Relaxed structures from a DFT study of CH3CH2CH2 adsorbed on Mo(321)

They can include metastable forms and reference structures, such as a clean host or a free molecule. Learned potentials proposed many of the starting structures, and made any amorphous part.

A slab (C3H7Mo66), relaxed in rev-vdW-DF2 with the first 30 atoms held:
76
Lattice="9.9571 0 0 -1.9914 11.1768 0 0 0 25" pbc="T T F"
Mo 0 0 6
Mo 7.966 1.863 6
Mo 5.974 3.726 6
Mo 3.983 5.588 6
Mo 1.991 7.451 6
Mo 0 9.314 6
Mo 2.987 0.532 6.841
Mo 0.996 2.395 6.841
Mo 8.961 4.258 6.841
Mo 6.97 6.121 6.841
Mo 4.978 7.983 6.841
Mo 2.987 9.846 6.841
Mo 5.974 1.065 7.683
Mo 3.983 2.927 7.683
Mo 1.991 4.79 7.683
Mo 0 6.653 7.683
Mo 7.966 8.516 7.683
Mo 5.974 10.379 7.683
Mo 8.961 1.597 8.525
Mo 6.97 3.46 8.525
Mo 4.978 5.322 8.525
Mo 2.987 7.185 8.525
Mo 0.996 9.048 8.525
Mo -0.996 10.911 8.525
Mo 3.983 0.266 9.366
Mo 1.991 2.129 9.366
Mo 0 3.992 9.366
Mo 7.966 5.854 9.366
Mo 5.974 7.717 9.366
Mo 3.983 9.58 9.366
Mo 6.991 0.791 10.214
Mo 5 2.655 10.215
Mo 3.01 4.519 10.22
Mo 1.021 6.38 10.222
Mo -0.974 8.241 10.222
Mo 6.991 10.098 10.218
Mo 0.037 1.3 11.072
Mo 8.01 3.169 11.062
Mo 6.014 5.034 11.067
Mo 4.02 6.89 11.069
Mo 2.034 8.757 11.075
Mo 0.038 10.616 11.072
Mo 3.023 1.843 11.904
Mo 1.035 3.705 11.907
Mo -0.946 5.573 11.907
Mo 7.002 7.436 11.904
Mo 5.01 9.292 11.895
Mo 3.017 11.167 11.897
Mo 7.992 0.514 12.758
Mo 6 2.379 12.772
Mo 4.017 4.25 12.776
Mo 2.029 6.11 12.779
Mo 0.035 7.962 12.787
Mo 7.978 9.805 12.793
Mo 0.961 1.077 13.48
Mo 8.938 2.941 13.487
Mo 6.968 4.766 13.458
Mo 4.985 6.67 13.516
Mo 2.973 8.558 13.467
Mo 0.957 10.41 13.486
Mo 3.945 1.575 14.226
Mo 1.973 3.436 14.218
Mo -0.018 5.298 14.233
Mo 7.934 7.116 14.245
Mo 3.948 10.922 14.201
Mo 5.972 9.027 14.289
H 5.246 6.576 15.822
C 6.037 7.374 15.813
H 6.958 6.852 16.207
H 5.457 9.541 16.159
C 5.646 8.527 16.727
H 3.529 8.06 16.821
H 6.487 8.795 17.384
C 4.35 8.318 17.507
H 4.062 9.225 18.059
H 4.472 7.495 18.227

A slab (C3H7Mo66), relaxed in rev-vdW-DF2 with the first 30 atoms held:
76
Lattice="9.9571 0 0 -1.9914 11.1768 0 0 0 25" pbc="T T F"
Mo 0 0 6
Mo 7.966 1.863 6
Mo 5.974 3.726 6
Mo 3.983 5.588 6
Mo 1.991 7.451 6
Mo 0 9.314 6
Mo 2.987 0.532 6.841
Mo 0.996 2.395 6.841
Mo 8.961 4.258 6.841
Mo 6.97 6.121 6.841
Mo 4.978 7.983 6.841
Mo 2.987 9.846 6.841
Mo 5.974 1.065 7.683
Mo 3.983 2.927 7.683
Mo 1.991 4.79 7.683
Mo 0 6.653 7.683
Mo 7.966 8.516 7.683
Mo 5.974 10.379 7.683
Mo 8.961 1.597 8.525
Mo 6.97 3.46 8.525
Mo 4.978 5.322 8.525
Mo 2.987 7.185 8.525
Mo 0.996 9.048 8.525
Mo -0.996 10.911 8.525
Mo 3.983 0.266 9.366
Mo 1.991 2.129 9.366
Mo 0 3.992 9.366
Mo 7.966 5.854 9.366
Mo 5.974 7.717 9.366
Mo 3.983 9.58 9.366
Mo 6.988 0.787 10.217
Mo 4.999 2.661 10.215
Mo 3.009 4.521 10.216
Mo 1.018 6.385 10.217
Mo -0.97 8.246 10.217
Mo 6.986 10.104 10.224
Mo 0.038 1.299 11.069
Mo 8.002 3.161 11.071
Mo 6.014 5.032 11.069
Mo 4.027 6.897 11.068
Mo 2.035 8.763 11.072
Mo 0.037 10.618 11.068
Mo 4.996 0 11.87
Mo 3.015 1.854 11.898
Mo 1.029 3.708 11.905
Mo -0.96 5.571 11.903
Mo 7.015 7.43 11.901
Mo 5.003 9.305 11.912
Mo 7.962 0.503 12.795
Mo 5.986 2.366 12.763
Mo 4.002 4.243 12.772
Mo 2.016 6.109 12.765
Mo 0.029 7.971 12.775
Mo 7.981 9.817 12.791
Mo 0.961 1.092 13.473
Mo 8.927 2.943 13.475
Mo 6.939 4.814 13.482
Mo 4.954 6.687 13.48
Mo 2.977 8.556 13.47
Mo 1.005 10.413 13.471
Mo 3.949 1.582 14.201
Mo 1.953 3.443 14.225
Mo -0.02 5.297 14.219
Mo 7.956 7.148 14.236
Mo 5.98 8.996 14.272
Mo 4.069 10.892 14.347
H 6.085 0.92 15.913
H 8.638 1.191 16.172
C 5.08 10.064 16.196
H 6.173 9.866 16.357
C 6.73 0.287 16.678
H 4.507 9.284 16.715
C 7.918 1.187 17.006
H 7.601 2.224 17.184
H 6.016 0.241 17.516
H 8.43 0.816 17.907

A slab (C3H7Mo66), relaxed in rev-vdW-DF2 with the first 30 atoms held:
76
Lattice="9.9571 0 0 -1.9914 11.1768 0 0 0 25" pbc="T T F"
Mo 0 0 6
Mo 7.966 1.863 6
Mo 5.974 3.726 6
Mo 3.983 5.588 6
Mo 1.991 7.451 6
Mo 0 9.314 6
Mo 2.987 0.532 6.841
Mo 0.996 2.395 6.841
Mo 8.961 4.258 6.841
Mo 6.97 6.121 6.841
Mo 4.978 7.983 6.841
Mo 2.987 9.846 6.841
Mo 5.974 1.065 7.683
Mo 3.983 2.927 7.683
Mo 1.991 4.79 7.683
Mo 0 6.653 7.683
Mo 7.966 8.516 7.683
Mo 5.974 10.379 7.683
Mo 8.961 1.597 8.525
Mo 6.97 3.46 8.525
Mo 4.978 5.322 8.525
Mo 2.987 7.185 8.525
Mo 0.996 9.048 8.525
Mo -0.996 10.911 8.525
Mo 3.983 0.266 9.366
Mo 1.991 2.129 9.366
Mo 0 3.992 9.366
Mo 7.966 5.854 9.366
Mo 5.974 7.717 9.366
Mo 3.983 9.58 9.366
Mo 6.987 0.788 10.223
Mo 4.998 2.652 10.218
Mo 3.006 4.524 10.212
Mo 1.018 6.383 10.219
Mo -0.975 8.244 10.216
Mo 6.991 10.107 10.22
Mo 0.034 1.305 11.064
Mo 8.004 3.166 11.067
Mo 6.01 5.027 11.067
Mo 4.023 6.895 11.072
Mo 2.032 8.76 11.067
Mo 0.036 10.624 11.069
Mo 2.997 1.863 11.861
Mo 1.035 3.71 11.901
Mo -0.964 5.571 11.9
Mo 7.008 7.432 11.907
Mo 5.008 9.303 11.915
Mo 3.007 11.168 11.897
Mo 7.981 0.512 12.777
Mo 5.981 2.363 12.775
Mo 3.999 4.228 12.776
Mo 2.013 6.104 12.77
Mo 0.023 7.973 12.769
Mo 7.987 9.832 12.771
Mo 0.983 1.102 13.47
Mo 8.93 2.951 13.47
Mo 6.936 4.809 13.473
Mo 4.949 6.665 13.483
Mo 2.958 8.57 13.485
Mo 0.985 10.41 13.461
Mo 1.996 3.422 14.23
Mo -0.031 5.298 14.215
Mo 7.954 7.149 14.226
Mo 5.953 8.995 14.216
Mo 3.989 1.579 14.272
Mo 3.934 10.893 14.345
H 7.257 0.26 15.803
H 7.01 2.759 16.096
C 5.086 0.733 16.205
H 4.667 1.755 16.413
C 6.554 0.703 16.619
H 4.466 0.018 16.764
C 7.165 2.063 16.938
H 8.248 1.986 17.115
H 4.713 11.167 17.446
H 6.691 2.491 17.834

A slab (C3H7Mo66), relaxed in rev-vdW-DF2 with the first 30 atoms held:
76
Lattice="9.9571 0 0 -1.9914 11.1768 0 0 0 25" pbc="T T F"
Mo 0 0 6
Mo 7.966 1.863 6
Mo 5.974 3.726 6
Mo 3.983 5.588 6
Mo 1.991 7.451 6
Mo 0 9.314 6
Mo 2.987 0.532 6.841
Mo 0.996 2.395 6.841
Mo 8.961 4.258 6.841
Mo 6.97 6.121 6.841
Mo 4.978 7.983 6.841
Mo 2.987 9.846 6.841
Mo 5.974 1.065 7.683
Mo 3.983 2.927 7.683
Mo 1.991 4.79 7.683
Mo 0 6.653 7.683
Mo 7.966 8.516 7.683
Mo 5.974 10.379 7.683
Mo 8.961 1.597 8.525
Mo 6.97 3.46 8.525
Mo 4.978 5.322 8.525
Mo 2.987 7.185 8.525
Mo 0.996 9.048 8.525
Mo -0.996 10.911 8.525
Mo 3.983 0.266 9.366
Mo 1.991 2.129 9.366
Mo 0 3.992 9.366
Mo 7.966 5.854 9.366
Mo 5.974 7.717 9.366
Mo 3.983 9.58 9.366
Mo 6.992 0.795 10.217
Mo 5.001 2.659 10.217
Mo 3.012 4.52 10.217
Mo 1.012 6.378 10.223
Mo -0.978 8.239 10.216
Mo 6.99 10.112 10.215
Mo 0.04 1.306 11.069
Mo 8.01 3.171 11.068
Mo 6.017 5.037 11.071
Mo 4.019 6.893 11.069
Mo 2.03 8.75 11.07
Mo 0.036 10.613 11.069
Mo 3.023 1.845 11.903
Mo 1.04 3.704 11.901
Mo -0.973 5.58 11.912
Mo 6.986 7.452 11.868
Mo 5.008 9.305 11.899
Mo 3.021 11.158 11.905
Mo 7.985 0.518 12.773
Mo 5.999 2.382 12.765
Mo 4.011 4.244 12.775
Mo 2.007 6.09 12.791
Mo -0.001 7.955 12.793
Mo 7.977 9.819 12.761
Mo 0.967 1.088 13.482
Mo 8.937 2.961 13.481
Mo 6.959 4.829 13.468
Mo 4.99 6.689 13.472
Mo 2.95 8.543 13.478
Mo 0.962 10.395 13.474
Mo 3.964 1.569 14.219
Mo 1.981 3.422 14.236
Mo 5.943 9.03 14.204
Mo 3.946 10.89 14.225
Mo 0.007 5.269 14.271
Mo 8.053 7.174 14.341
H 8.188 8.43 15.866
C -0.891 6.363 16.182
H 0.179 6.069 16.355
C -1.116 7.798 16.62
H -0.179 8.373 16.603
H 8.428 5.655 16.734
H 7.128 7.424 17.909
C 8.087 7.962 17.939
H 7.881 9.021 18.15
H -1.274 7.553 18.768

A slab (C3H7Mo66), relaxed in rev-vdW-DF2 with the first 30 atoms held:
76
Lattice="9.9571 0 0 -1.9914 11.1768 0 0 0 25" pbc="T T F"
Mo 0 0 6
Mo 7.966 1.863 6
Mo 5.974 3.726 6
Mo 3.983 5.588 6
Mo 1.991 7.451 6
Mo 0 9.314 6
Mo 2.987 0.532 6.841
Mo 0.996 2.395 6.841
Mo 8.961 4.258 6.841
Mo 6.97 6.121 6.841
Mo 4.978 7.983 6.841
Mo 2.987 9.846 6.841
Mo 5.974 1.065 7.683
Mo 3.983 2.927 7.683
Mo 1.991 4.79 7.683
Mo 0 6.653 7.683
Mo 7.966 8.516 7.683
Mo 5.974 10.379 7.683
Mo 8.961 1.597 8.525
Mo 6.97 3.46 8.525
Mo 4.978 5.322 8.525
Mo 2.987 7.185 8.525
Mo 0.996 9.048 8.525
Mo -0.996 10.911 8.525
Mo 3.983 0.266 9.366
Mo 1.991 2.129 9.366
Mo 0 3.992 9.366
Mo 7.966 5.854 9.366
Mo 5.974 7.717 9.366
Mo 3.983 9.58 9.366
Mo 6.988 0.787 10.217
Mo 4.999 2.661 10.215
Mo 3.009 4.521 10.216
Mo 1.018 6.385 10.217
Mo -0.97 8.246 10.217
Mo 6.986 10.104 10.224
Mo 0.038 1.299 11.069
Mo 8.002 3.161 11.071
Mo 6.014 5.032 11.069
Mo 4.027 6.897 11.068
Mo 2.035 8.763 11.072
Mo 0.037 10.618 11.068
Mo 4.996 0 11.87
Mo 3.015 1.854 11.898
Mo 1.029 3.708 11.905
Mo -0.96 5.571 11.903
Mo 7.015 7.43 11.901
Mo 5.003 9.305 11.912
Mo 7.962 0.503 12.796
Mo 5.986 2.366 12.763
Mo 4.001 4.243 12.772
Mo 2.016 6.109 12.765
Mo 0.029 7.971 12.775
Mo 7.982 9.817 12.791
Mo 0.962 1.092 13.473
Mo 8.927 2.943 13.475
Mo 6.939 4.814 13.482
Mo 4.954 6.686 13.48
Mo 2.977 8.556 13.471
Mo 1.005 10.413 13.471
Mo 3.949 1.581 14.201
Mo 1.953 3.443 14.225
Mo -0.02 5.297 14.219
Mo 7.956 7.148 14.236
Mo 5.98 8.995 14.272
Mo 4.07 10.892 14.347
H 6.095 0.923 15.912
H 8.652 1.178 16.172
C 5.079 10.063 16.196
H 6.17 9.858 16.358
C 6.736 0.288 16.677
H 4.5 9.285 16.714
C 7.93 1.18 17.005
H 7.62 2.22 17.181
H 6.023 0.246 17.515
H 8.438 0.807 17.907
